Relaxed structures from a DFT study of these cases:
- Cu on Ga's site with added H near the interface of amorphous Al2O3 on amorphous InGaZnO4
- Cu on Ga's site near the interface of amorphous Al2O3 on amorphous InGaZnO4

They can include metastable forms and reference structures, such as a clean host or a free molecule. Learned potentials proposed many of the starting structures, and made any amorphous part.

A periodic cell (Al52CuGa19In20O158Zn20, charge -1, net moment 1 μB), relaxed in HSE06:
270
Lattice="11 0 0 0 11 0 0 0 25.6374" pbc="T T T"
Ga 8.306 3.738 0.301
O 7.595 9.478 0.266
O 0.271 9.912 0.261
In 2.595 3.945 0.504
Zn 6.848 0.23 0.568
Zn 3.626 0.509 0.661
O 5.723 7.195 0.714
Ga 5.698 5.306 1.101
O 8.995 5.311 1.071
In 10.96 6.119 1.144
In 3.581 7.507 1.095
O 1.381 7.693 1.143
In 9.414 9.067 1.121
O 5.877 3.23 1.191
O 3.844 5.39 1.323
O 3.353 9.747 1.549
O 3.081 2.195 1.606
O 9.064 2.666 1.618
Zn 10.971 2.865 1.633
O 0.416 0.948 1.751
Zn 1.488 9.626 1.84
O 5.617 0.31 2.117
O 0.908 4.451 2.194
Ga 5.817 2.059 2.553
O 9.692 7.486 2.564
O 8.875 10.478 2.638
O 6.396 5.556 2.902
Zn 8.455 5.747 2.918
Ga 10.443 0.271 3.141
O 4.333 7.704 3.115
Ga 2.888 1.965 3.394
In 4.396 9.88 3.378
Zn 8.819 2.777 3.528
O 0.471 9.681 3.524
O 7.141 1.899 3.834
O 1.15 6.681 3.752
O 4.628 2.625 3.881
Zn 5.021 4.64 4.012
Ga 1.378 4.822 3.963
Ga 10.816 7.922 3.977
O 2.978 0.28 4.057
O 1.693 2.93 4.347
O 9.219 4.494 4.252
In 6.071 7.346 4.31
O 6.18 9.411 4.296
Zn 2.963 7.087 4.359
In 7.611 10.879 4.396
O 10.081 1.45 4.478
O 3.224 5.12 4.588
Zn 1.722 10.129 5.009
O 7.908 6.907 5.116
O 3.074 8.799 5.222
Ga 5.697 2.292 5.512
Zn 0.088 2.765 5.614
O 6.159 4.107 5.562
O 0.797 4.751 5.835
O 10.692 8.015 5.776
O 8.901 10.09 5.816
In 8.225 4.972 5.964
O 6.597 0.814 6.069
O 5.063 6.784 6.101
In 2.748 3.871 6.3
O 4.097 2.174 6.553
Zn 0.293 6.384 6.689
In 8.725 8.173 6.711
O 0.955 10.601 6.738
In 9.929 0.379 7.04
In 3.934 8.224 7.029
O 1.453 2.402 7.149
O 9.701 2.484 7.114
Zn 2.741 0.751 7.184
Zn 5.589 5.288 7.32
O 9.424 6.173 7.379
O 4.174 10.274 7.533
O 1.811 7.452 7.593
O 7.426 4.363 7.802
O 6.991 8.729 7.839
Ga 0.856 9.047 7.783
In 6.322 10.749 7.823
O 3.929 4.385 7.956
O 10.131 8.818 8.431
O 8.347 0.332 8.465
In 8.021 2.505 8.535
Ga 4.327 2.614 8.499
O 6.003 1.829 8.648
In 0.214 2.974 8.738
Zn 8.548 5.453 9.009
O 3.257 1.133 9.136
O 4.156 8.163 9.149
O 10.864 0.932 9.233
O 5.861 6.031 9.185
O 1.846 9.598 9.284
Ga 3.792 10.024 9.493
Zn 2.245 7.402 9.59
O 9.471 3.772 9.667
In 6.267 8.037 9.671
Zn 1.561 0.405 9.965
O 1.593 3.829 10.003
Ga 9.961 7.878 10.042
O 5.676 10.303 9.964
O 8.293 7.008 10.204
O 4.485 3.338 10.343
Ga 4.66 5.205 10.266
In 9.296 0.171 10.398
O 0.43 6.853 10.379
Zn 5.971 1.371 10.562
O 7.902 1.747 10.663
O 3.119 6.175 10.846
Ga 2.836 2.936 11.123
O 9.655 9.316 11.212
O 3.308 9.802 11.435
O 2.036 1.369 11.548
In 1.192 5.231 11.574
In 9.171 2.991 11.711
O 5.546 5.716 11.9
Zn 7.556 6.313 11.983
Cu 4.348 7.206 12.028
O 5.876 8.39 12.075
Zn 5.1 10.244 12.165
O 10.069 0.919 12.297
O 5.245 1.17 12.299
O 0.048 3.441 12.382
O 8.264 4.637 12.515
O 2.798 4.051 12.586
Ga 0.789 1.359 12.836
Ga 2.189 9.275 12.804
Ga 9.748 8.97 13.025
O 0.519 8.332 13.218
Zn 4.435 4.671 13.311
O 8.304 7.788 13.252
O 3.252 7.903 13.406
O 0.412 5.606 13.5
Ga 6.071 1.922 13.7
O 1.572 10.761 13.725
O 7.938 2.169 13.782
Ga 6.686 8.487 13.798
O 5.967 3.736 13.974
Al 0.039 3.973 14.141
Al 7.774 4.08 14.108
O 6.414 10.269 14.082
Al 0.616 7.022 14.441
O 0.538 2.167 14.458
O 9.584 10.037 14.524
In 9.441 1.143 14.863
O 9.414 3.854 14.95
O 7.434 5.625 15.039
O 4.133 5.748 15.108
Al 3.584 7.571 15.161
O 5.734 7.668 15.23
O 5.444 1.475 15.429
O 1.971 6.775 15.485
O 10.219 7.311 15.478
O 3.193 9.379 15.47
Al 1.832 10.51 15.455
Al 6.348 10.975 15.688
O 3.099 3.377 15.76
O 0.788 4.26 15.84
Al 5.784 5.812 15.802
Al 2.488 5.071 15.963
Al 8.669 6.544 15.978
Al 9.848 9.03 15.988
Al 1.392 2.514 16.12
O 7.967 0.378 16.279
O 2.196 0.959 16.324
O 8.213 8.29 16.333
Al 4.633 2.79 16.402
O 0.469 9.741 16.357
O 10.482 1.949 16.66
O 5.697 4.212 16.742
Al 9.687 3.6 16.765
O 5.622 9.81 16.765
Al 6.532 8.263 16.979
Al 3.954 9.404 17.073
O 8.932 5.245 17.184
O 3.965 7.648 17.173
O 8.002 2.928 17.3
O 6.639 6.44 17.379
Al 7.224 4.498 17.625
O 2.487 5.309 17.742
Al 7.923 1.254 17.822
O 4.284 2.003 17.928
O 1.557 2.665 18.038
O 2.803 10.24 17.979
Al 1.028 9.672 18.103
Al 2.646 1.088 18.201
Al 2.792 6.955 18.328
O 10.326 3.615 18.515
O 1.385 7.991 18.471
O 6.475 0.632 18.596
O 10.239 9.187 18.608
Al 10.876 1.866 18.659
Al 1.203 4.387 18.663
O 6.797 8.567 18.716
O 0.861 0.302 18.842
O 9.293 0.904 18.86
O 0.151 5.811 18.926
Al 9.473 5.143 19.24
Al 7.234 6.876 19.192
O 7.482 4.863 19.338
O 8.98 6.919 19.331
Al 10.74 7.518 19.275
Al 5.119 1.614 19.487
Al 6.341 10.094 19.676
Al 9.447 10.347 19.693
O 3.363 1.009 19.941
O 3.474 6.788 19.937
O 4.665 9.395 19.852
O 1.94 4.287 20.336
O 5.993 2.932 20.43
O 5.965 6.485 20.374
O 0.469 1.995 20.454
O 7.934 10.108 20.49
Al 0.944 0.262 20.743
Al 6.158 4.73 20.819
Al 4.886 7.877 20.837
O 5.668 0.491 20.871
O 2.039 9.811 20.855
Al 3.732 10.517 20.895
O 9.771 4.779 20.958
O 0.13 7.549 21.004
Al 2.963 5.558 21.071
O 10.397 10.471 21.125
Al 1.339 3.058 21.485
O 4.385 4.666 21.671
Al 6.613 1.771 21.799
Al 0.047 5.849 21.82
Al 1.675 8.218 21.804
O 6.2 8.693 21.817
O 3.562 8.204 22.069
O 8.282 2.401 22.235
O 1.797 6.3 22.159
Al 7.593 9.634 22.159
O 7.206 4.925 22.323
Al 8.89 4.249 22.414
O 1.014 0.517 22.546
O 2.713 2.505 22.526
O 0.433 4.004 22.635
O 3.886 10.954 22.702
Al 4.157 3.441 22.93
Al 10.61 10.275 22.901
O 7.042 0.16 23.027
O 9.076 9.107 23.009
O 5.646 2.515 23.105
O 9.787 5.992 23.098
Al 2.5 0.876 23.305
O 0.772 8.896 23.3
O 5.038 6.468 23.716
Al 4.157 7.935 23.68
Al 5.373 10.816 23.669
Al 8.681 1.711 23.841
Al 6.594 5.798 23.75
Al 9.275 7.503 23.793
O 9.999 0.548 24.187
O 9.323 3.558 24.202
Al 0.114 3.907 24.33
O 7.598 7.183 24.262
O 5.319 9.175 24.368
O 4.075 3.519 24.695
O 2.817 8.03 24.793
O 2.172 0.525 24.962
Al 5.729 2.689 25.004
Al 1.044 8.403 25.034
O 5.189 0.862 25.107
O 6.702 4.619 25.116
O 7.507 1.977 25.164
O 1.011 5.108 25.227
Al 6.55 8.234 25.241
O 0.579 2.554 25.348
O 10.271 7.678 25.254
Al 0.467 0.733 25.51

A periodic cell (Al52CuGa19In20O158Zn20, charge -2), relaxed in HSE06:
270
Lattice="11 0 0 0 11 0 0 0 25.6374" pbc="T T T"
Ga 8.303 3.738 0.288
O 7.592 9.479 0.259
O 0.272 9.911 0.257
In 2.587 3.942 0.493
Zn 6.834 0.225 0.571
Zn 3.636 0.504 0.671
O 5.724 7.189 0.71
Ga 5.69 5.299 1.097
O 8.985 5.316 1.052
In 10.951 6.121 1.138
In 3.578 7.506 1.095
O 1.376 7.691 1.136
In 9.411 9.069 1.116
O 5.868 3.227 1.185
O 3.836 5.388 1.303
O 3.345 9.734 1.546
O 3.067 2.198 1.595
O 9.059 2.671 1.604
Zn 10.966 2.864 1.633
O 0.406 0.947 1.739
Zn 1.482 9.621 1.845
O 5.569 0.317 2.09
O 0.892 4.457 2.184
Ga 5.803 2.057 2.55
O 9.682 7.483 2.551
O 8.864 10.472 2.632
O 6.386 5.55 2.893
Zn 8.44 5.746 2.9
Ga 10.432 0.27 3.13
O 4.324 7.694 3.107
Ga 2.874 1.971 3.387
In 4.373 9.873 3.39
Zn 8.798 2.781 3.515
O 0.457 9.681 3.519
O 1.142 6.692 3.742
O 7.133 1.879 3.814
O 4.614 2.623 3.872
O 2.944 0.278 4.028
Zn 5.011 4.639 4.022
Ga 1.356 4.829 3.954
Ga 10.797 7.922 3.973
O 9.197 4.501 4.233
O 1.667 2.932 4.325
In 6.065 7.348 4.298
O 6.182 9.412 4.256
O 10.057 1.463 4.441
Zn 2.957 7.086 4.367
In 7.612 10.879 4.417
O 3.205 5.119 4.563
Zn 1.706 10.131 5.018
O 7.893 6.919 5.118
O 3.086 8.817 5.197
Ga 5.671 2.287 5.522
O 6.156 4.095 5.548
Zn 0.059 2.742 5.605
O 0.768 4.755 5.815
O 10.659 8.014 5.762
O 8.887 10.095 5.844
In 8.213 4.981 5.954
O 6.553 0.791 6.059
O 5.047 6.79 6.078
In 2.715 3.865 6.276
O 4.063 2.173 6.523
Zn 0.281 6.395 6.678
In 8.699 8.176 6.74
O 0.939 10.595 6.741
In 3.945 8.245 7.023
In 9.915 0.344 7.116
O 1.411 2.396 7.114
O 9.675 2.454 7.109
Zn 2.721 0.765 7.196
Zn 5.576 5.314 7.337
O 9.416 6.178 7.366
O 4.126 10.295 7.531
O 1.809 7.468 7.563
O 7.422 4.376 7.784
Ga 0.863 9.053 7.807
O 3.904 4.403 7.89
O 6.966 8.734 7.888
In 6.283 10.763 7.851
O 10.13 8.829 8.43
O 8.308 0.331 8.499
In 8.005 2.515 8.535
Ga 4.307 2.662 8.477
O 5.99 1.879 8.599
In 0.198 2.957 8.727
Zn 8.537 5.461 9.001
O 3.207 1.227 9.121
O 4.156 8.17 9.127
O 10.823 0.915 9.245
O 5.869 6.035 9.183
O 1.84 9.627 9.291
Ga 3.764 10.003 9.51
Zn 2.28 7.33 9.551
O 9.46 3.769 9.651
In 6.249 8.031 9.751
O 5.598 10.424 9.929
Zn 1.545 0.426 9.962
O 1.573 3.766 9.995
Ga 9.978 7.878 10.049
O 8.336 6.985 10.205
O 4.516 3.355 10.321
Ga 4.688 5.254 10.331
In 9.248 0.177 10.44
O 0.441 6.852 10.365
Zn 5.913 1.466 10.544
O 7.876 1.774 10.677
O 3.071 6.061 10.721
Ga 2.862 2.908 11.086
O 9.656 9.318 11.22
O 3.321 9.821 11.441
O 2.037 1.354 11.549
In 1.254 5.218 11.551
In 9.182 3.011 11.699
O 5.649 5.69 11.908
O 6.089 8.517 11.893
Zn 7.597 6.31 11.977
Zn 5.147 10.257 12.091
O 10.055 0.935 12.334
O 5.232 1.193 12.298
O 0.057 3.438 12.381
Cu 4.451 7.063 12.425
O 8.296 4.636 12.54
O 2.827 3.993 12.575
Ga 0.799 1.366 12.838
Ga 2.213 9.268 12.79
Ga 9.75 8.941 13.029
O 0.527 8.326 13.205
Zn 4.426 4.709 13.306
O 8.329 7.746 13.301
O 0.502 5.586 13.506
O 3.201 7.895 13.487
Ga 6.043 1.947 13.699
Ga 6.667 8.466 13.713
O 1.576 10.751 13.727
O 7.912 2.174 13.803
O 5.952 3.757 14.005
Al 0.062 3.97 14.136
Al 7.775 4.07 14.116
O 6.403 10.238 14.071
Al 0.665 7.021 14.427
O 0.567 2.175 14.463
O 9.598 10.032 14.518
In 9.438 1.141 14.835
O 9.434 3.848 14.942
O 7.449 5.598 15.072
O 4.118 5.75 15.192
Al 3.571 7.57 15.217
O 5.772 7.663 15.238
O 5.435 1.468 15.428
O 10.246 7.302 15.447
O 3.203 9.389 15.51
Al 1.837 10.505 15.453
O 1.956 6.777 15.555
Al 6.347 10.965 15.661
O 3.092 3.373 15.78
Al 5.792 5.808 15.809
O 0.772 4.252 15.881
Al 2.488 5.071 15.996
Al 8.701 6.539 15.954
Al 9.871 9.015 15.963
Al 1.398 2.505 16.129
O 7.964 0.381 16.259
O 2.197 0.947 16.34
Al 4.639 2.791 16.402
O 8.257 8.274 16.358
O 0.479 9.732 16.368
O 10.493 1.939 16.662
Al 9.729 3.611 16.751
O 5.708 4.202 16.76
O 5.64 9.816 16.772
Al 6.558 8.262 16.954
Al 3.973 9.417 17.099
O 8.964 5.256 17.187
O 3.974 7.662 17.201
O 8.032 2.936 17.289
O 6.645 6.437 17.392
Al 7.248 4.504 17.61
Al 7.936 1.26 17.797
O 2.495 5.302 17.775
O 4.288 2 17.93
O 2.818 10.24 18.017
O 1.565 2.657 18.052
Al 1.038 9.669 18.113
Al 2.653 1.087 18.208
Al 2.799 6.955 18.339
O 10.342 3.616 18.519
O 1.392 7.989 18.492
O 6.49 0.646 18.593
O 10.256 9.187 18.637
Al 10.879 1.862 18.652
Al 1.203 4.38 18.674
O 6.809 8.575 18.703
O 0.863 0.299 18.852
O 9.293 0.901 18.856
O 0.16 5.811 18.954
Al 9.477 5.143 19.237
Al 7.241 6.882 19.175
O 7.494 4.858 19.333
O 8.986 6.919 19.344
Al 10.744 7.52 19.288
Al 5.128 1.619 19.483
Al 6.355 10.105 19.648
Al 9.449 10.349 19.697
O 3.486 6.791 19.948
O 4.687 9.397 19.865
O 3.373 1.014 19.951
O 1.947 4.28 20.346
O 5.996 2.938 20.427
O 5.982 6.492 20.372
O 0.467 1.993 20.46
O 7.933 10.095 20.491
Al 0.942 0.263 20.747
Al 6.173 4.736 20.805
Al 4.899 7.877 20.847
O 5.686 0.496 20.867
O 2.04 9.812 20.861
Al 3.734 10.516 20.892
O 9.771 4.774 20.959
O 0.129 7.552 21.02
Al 2.969 5.556 21.072
O 10.39 10.482 21.136
Al 1.343 3.053 21.488
O 4.393 4.669 21.669
Al 6.615 1.779 21.788
Al 0.049 5.845 21.817
Al 1.679 8.217 21.808
O 6.199 8.681 21.858
O 3.563 8.208 22.072
O 8.283 2.397 22.228
O 1.801 6.297 22.159
Al 7.595 9.63 22.16
O 7.21 4.924 22.32
Al 8.891 4.243 22.412
O 2.719 2.502 22.527
O 1.019 0.516 22.552
O 0.437 4.001 22.634
O 3.894 10.953 22.698
Al 4.162 3.44 22.923
Al 10.611 10.274 22.904
O 7.056 0.159 23.034
O 9.079 9.102 23.009
O 5.651 2.516 23.099
O 9.791 5.987 23.099
Al 2.508 0.873 23.307
O 0.776 8.898 23.303
Al 6.594 5.796 23.745
O 5.039 6.469 23.714
Al 4.16 7.939 23.681
Al 5.38 10.812 23.663
Al 8.665 1.691 23.833
Al 9.275 7.498 23.79
O 9.996 0.544 24.185
O 9.32 3.553 24.194
Al 0.108 3.905 24.326
O 7.599 7.178 24.262
O 5.313 9.178 24.38
O 4.075 3.519 24.686
O 2.817 8.026 24.79
O 2.179 0.523 24.964
Al 5.727 2.688 24.998
Al 1.045 8.403 25.035
O 5.186 0.864 25.093
O 6.697 4.613 25.107
O 7.502 1.974 25.16
O 1.004 5.109 25.219
O 10.268 7.68 25.25
Al 6.549 8.23 25.239
O 0.581 2.554 25.341
Al 0.471 0.733 25.508

A periodic cell (Al52CuGa19In20O158Zn20, charge -2), relaxed in HSE06:
270
Lattice="11 0 0 0 11 0 0 0 25.6374" pbc="T T T"
Ga 8.354 3.733 0.227
O 7.592 9.47 0.265
O 0.278 9.903 0.255
In 2.593 3.935 0.497
Zn 6.818 0.211 0.582
Zn 3.645 0.491 0.664
O 5.723 7.17 0.706
Ga 5.696 5.277 1.102
O 8.985 5.317 1.058
In 10.951 6.108 1.141
In 3.578 7.489 1.1
O 1.377 7.68 1.144
In 9.413 9.06 1.123
O 5.839 3.213 1.18
O 3.84 5.376 1.314
O 3.345 9.719 1.543
O 3.058 2.185 1.59
O 9.058 2.673 1.585
Zn 10.964 2.855 1.615
O 0.403 0.939 1.733
Zn 1.482 9.614 1.846
O 5.545 0.31 2.079
O 0.89 4.443 2.188
Ga 5.793 2.049 2.546
O 9.676 7.479 2.56
O 8.86 10.469 2.629
O 6.384 5.536 2.898
Zn 8.44 5.723 2.897
Ga 10.429 0.266 3.125
O 4.323 7.678 3.111
Ga 2.867 1.96 3.381
In 4.367 9.857 3.389
Zn 8.791 2.773 3.492
O 0.449 9.673 3.517
O 7.13 1.863 3.8
O 1.131 6.679 3.752
O 4.607 2.611 3.871
O 2.94 0.266 4.021
Zn 5.003 4.628 4.021
Ga 1.349 4.814 3.958
Ga 10.789 7.914 3.981
O 9.191 4.482 4.238
O 6.18 9.401 4.249
O 1.665 2.917 4.33
In 6.065 7.334 4.297
O 10.046 1.451 4.443
Zn 2.948 7.072 4.364
In 7.611 10.869 4.412
O 3.198 5.107 4.568
Zn 1.704 10.121 5.006
O 7.886 6.903 5.128
O 3.08 8.804 5.192
Ga 5.662 2.273 5.52
O 6.149 4.079 5.544
Zn 0.05 2.734 5.603
O 0.76 4.737 5.816
O 10.649 8.005 5.773
O 8.87 10.075 5.847
In 8.202 4.96 5.956
O 6.559 0.785 6.056
O 5.047 6.773 6.083
In 2.712 3.847 6.277
O 4.056 2.148 6.52
Zn 0.259 6.372 6.675
O 0.923 10.587 6.722
In 8.682 8.156 6.751
In 3.943 8.23 7.017
In 9.906 0.336 7.1
O 1.405 2.385 7.119
O 9.668 2.442 7.112
Zn 2.704 0.747 7.184
Zn 5.572 5.301 7.345
O 9.399 6.155 7.376
O 1.795 7.451 7.538
O 4.132 10.278 7.505
O 7.408 4.35 7.785
Ga 0.839 9.036 7.774
In 6.29 10.741 7.839
O 3.914 4.372 7.888
O 6.957 8.713 7.904
O 10.117 8.803 8.431
O 8.314 0.314 8.496
In 7.998 2.495 8.54
Ga 4.304 2.629 8.475
O 5.986 1.851 8.603
In 0.183 2.936 8.729
Zn 8.493 5.454 9.013
O 3.209 1.182 9.106
O 4.138 8.16 9.129
O 5.916 6.027 9.196
O 10.835 0.897 9.251
O 1.825 9.611 9.253
Zn 2.247 7.338 9.509
Ga 3.754 10.014 9.473
O 9.445 3.753 9.661
In 6.229 8.04 9.786
O 5.595 10.395 9.912
Zn 1.557 0.403 9.988
O 1.548 3.765 9.998
Ga 9.965 7.859 10.053
O 8.332 6.97 10.235
O 4.519 3.325 10.329
In 9.259 0.159 10.436
Ga 4.788 5.208 10.361
O 0.442 6.834 10.355
Zn 5.909 1.416 10.546
O 3.084 5.964 10.578
O 7.869 1.742 10.679
Ga 2.856 2.951 11.103
O 9.687 9.306 11.227
O 3.274 9.891 11.399
In 1.164 5.193 11.541
O 2.034 1.393 11.551
In 9.152 2.993 11.709
O 6.098 8.523 11.902
O 5.577 5.722 11.964
Zn 7.517 6.304 12.003
Cu 3.513 7.029 12.023
Zn 5.114 10.217 12.084
O 10.057 0.929 12.329
O 5.232 1.158 12.304
O 0.036 3.43 12.392
O 8.278 4.633 12.54
O 2.81 4.064 12.575
Ga 0.793 1.385 12.835
Ga 2.239 9.313 12.804
Ga 9.765 8.937 13.035
O 0.573 8.34 13.226
Zn 4.465 4.75 13.289
O 8.34 7.748 13.318
O 0.402 5.605 13.49
O 3.478 8.104 13.475
Ga 6.051 1.924 13.694
Ga 6.667 8.486 13.691
O 1.583 10.783 13.735
O 7.924 2.167 13.794
O 5.954 3.733 14.018
Al 0.04 3.978 14.145
Al 7.768 4.065 14.12
O 6.441 10.255 14.085
Al 0.64 7.018 14.427
O 0.552 2.177 14.471
O 9.62 10.034 14.521
In 9.45 1.142 14.834
O 9.421 3.841 14.963
O 7.455 5.607 15.067
O 4.157 5.766 15.139
Al 3.648 7.61 15.188
O 5.78 7.68 15.228
O 5.454 1.471 15.438
O 2.019 6.793 15.437
O 10.262 7.313 15.484
O 3.187 9.409 15.533
Al 1.832 10.528 15.46
Al 6.368 10.973 15.669
O 3.113 3.386 15.771
O 0.806 4.279 15.841
Al 5.809 5.823 15.804
Al 2.519 5.09 15.951
Al 8.701 6.553 15.957
Al 9.877 9.032 15.979
Al 1.41 2.53 16.125
O 7.986 0.388 16.273
O 2.2 0.967 16.35
Al 4.658 2.803 16.394
O 8.262 8.288 16.366
O 0.479 9.761 16.382
O 10.494 1.958 16.677
Al 9.698 3.608 16.771
O 5.71 4.226 16.765
O 5.642 9.83 16.772
Al 6.56 8.281 16.953
Al 3.975 9.438 17.1
O 8.956 5.264 17.19
O 3.996 7.677 17.191
O 8.017 2.947 17.319
O 6.65 6.46 17.392
Al 7.243 4.526 17.625
O 2.497 5.336 17.736
Al 7.946 1.266 17.808
O 4.297 2.017 17.927
O 1.575 2.682 18.049
O 2.835 10.258 18.038
Al 1.053 9.688 18.121
Al 2.666 1.106 18.209
Al 2.821 6.973 18.329
O 10.342 3.631 18.521
O 1.408 7.999 18.471
O 6.495 0.654 18.595
O 10.274 9.202 18.642
Al 10.888 1.88 18.654
Al 1.219 4.403 18.658
O 6.814 8.601 18.704
O 0.876 0.321 18.858
O 9.3 0.912 18.872
O 0.17 5.821 18.956
Al 7.258 6.913 19.173
O 7.494 4.901 19.341
Al 9.486 5.156 19.253
O 9.003 6.938 19.342
Al 10.761 7.532 19.28
Al 5.138 1.632 19.477
Al 6.378 10.134 19.666
Al 9.461 10.354 19.703
O 3.509 6.811 19.94
O 4.713 9.437 19.898
O 3.413 1.018 19.956
O 1.968 4.297 20.329
O 5.986 3.008 20.376
O 6.009 6.55 20.394
O 0.48 2.012 20.464
O 7.954 10.07 20.501
Al 0.936 0.282 20.755
Al 6.179 4.795 20.805
O 2.026 9.816 20.848
O 5.78 0.563 20.897
Al 4.914 7.912 20.87
Al 3.701 10.508 20.898
O 9.772 4.763 20.969
O 0.149 7.563 21.006
Al 2.982 5.575 21.061
O 10.393 10.497 21.144
Al 1.357 3.079 21.483
Al 6.609 1.927 21.717
O 4.404 4.691 21.666
Al 0.059 5.854 21.811
Al 1.683 8.216 21.809
O 6.185 8.738 21.907
O 1.817 6.311 22.148
O 3.567 8.232 22.076
Al 7.634 9.606 22.169
O 8.274 2.375 22.254
O 7.216 4.921 22.32
O 2.732 2.51 22.515
Al 8.908 4.241 22.452
O 1.039 0.51 22.557
O 0.467 4.029 22.633
O 3.915 10.963 22.683
Al 4.163 3.461 22.923
Al 10.636 10.256 22.906
O 9.111 9.077 22.998
O 7.161 0.105 23.145
O 5.657 2.534 23.083
O 9.808 6.032 23.067
Al 2.527 0.885 23.31
O 0.797 8.89 23.306
Al 5.406 10.794 23.645
O 5.051 6.475 23.691
Al 4.161 7.938 23.688
Al 8.473 1.39 23.76
Al 6.601 5.788 23.754
Al 9.283 7.495 23.803
O 9.97 0.488 24.165
O 9.331 3.695 24.2
Al 0.108 3.909 24.323
O 7.603 7.176 24.267
O 5.305 9.176 24.4
O 4.077 3.518 24.681
O 2.818 8.003 24.794
O 2.184 0.521 24.961
Al 5.735 2.692 24.999
Al 1.05 8.39 25.042
O 5.191 0.861 25.066
O 7.505 1.96 25.147
O 6.691 4.598 25.107
O 1.021 5.098 25.229
Al 6.547 8.222 25.246
O 0.561 2.537 25.32
O 10.274 7.675 25.26
Al 0.466 0.724 25.497
